Relaxed structures: Fm-3m Ag(111) on R-3 CaSnF6(01-12)

4 cells of Ag(111) on 1 of CaSnF6(01-12), with [1-21] along [2-1-10]; the film is strained by +3.5% and +2.0% in the plane and −2.0% along its normal. The learned potential PET-MAD placed the film on the substrate, for up to three pairs of terminations. DFT then relaxed up to 6 Å on each side of the interface, with the rest of the substrate held and the rest of the film rigid, and the same atoms of each slab alone.

The interface (Ag20Ca5F30Sn5), relaxed in r2SCAN+rVV10:
60
Lattice="5.1763 0 0 0 5.8886 0 0 0 43.2" pbc="T T F"
F 3.514 5.85 6.517
F 1.763 3.859 7.634
F 1.031 0.696 7.698
Sn 2.648 5.557 8.205
Ca 0.065 2.577 8.321
F 4.184 4.454 8.826
F 3.439 1.381 8.861
F 1.885 5.275 10.015
F 0.814 2.3 10.372
F 4.377 0.304 11.555
F 3.591 3.021 11.563
Sn 0 2.008 12.148
Ca 2.588 4.952 12.148
F 1.595 0.998 12.737
F 0.801 3.715 12.743
F 4.382 1.703 13.933
F 3.382 4.588 14.225
F 1.787 2.576 15.415
F 0.993 5.292 15.421
Ca 0 1.338 16.01
Sn 2.588 4.283 16.01
F 3.389 0.101 16.606
F 4.183 3.274 16.6
F 1.794 3.978 17.796
F 0.794 0.974 18.088
F 3.581 1.678 19.283
F 4.375 4.851 19.277
Sn 0 0.669 19.873
Ca 2.588 3.614 19.873
F 1.599 5.548 20.429
F 0.805 2.368 20.463
F 4.432 0.341 21.677
F 3.389 3.207 21.931
F 1.796 1.164 23.061
F 1.039 3.964 23.137
Sn 2.595 2.867 23.7
Ca 0.025 5.848 23.75
F 4.202 1.867 24.276
F 3.44 4.561 24.337
F 1.707 2.493 25.391
Ag 0.887 0.593 27.484
Ag 3.525 2.075 27.493
Ag 0.86 3.614 27.501
Ag 3.482 5.05 27.465
Ag 4.367 0.622 29.773
Ag 1.776 2.097 29.751
Ag 4.358 3.561 29.765
Ag 1.789 5.037 29.77
Ag 2.667 0.62 32.055
Ag 0.079 2.092 32.055
Ag 2.667 3.564 32.055
Ag 0.079 5.037 32.055
Ag 0.946 0.617 34.353
Ag 3.535 2.089 34.353
Ag 0.946 3.562 34.353
Ag 3.535 5.034 34.353
Ag 4.405 0.62 36.655
Ag 1.817 2.092 36.655
Ag 4.405 3.564 36.655
Ag 1.817 5.037 36.655

The strained slab of Fm-3m Ag(111) alone (Ag20), relaxed in r2SCAN+rVV10:
20
Lattice="5.1763 0 0 0 5.8886 0 0 0 22.4" pbc="T T F"
Ag 0.909 0.603 6.604
Ag 3.496 2.073 6.602
Ag 0.911 3.545 6.605
Ag 3.501 5.019 6.606
Ag 4.381 0.603 8.905
Ag 1.793 2.074 8.905
Ag 4.378 3.542 8.904
Ag 1.793 5.019 8.901
Ag 2.67 0.6 11.198
Ag 0.082 2.072 11.198
Ag 2.67 3.544 11.198
Ag 0.082 5.016 11.198
Ag 0.949 0.597 13.496
Ag 3.537 2.069 13.496
Ag 0.949 3.541 13.496
Ag 3.537 5.013 13.496
Ag 4.407 0.6 15.798
Ag 1.819 2.072 15.798
Ag 4.407 3.544 15.798
Ag 1.819 5.016 15.798
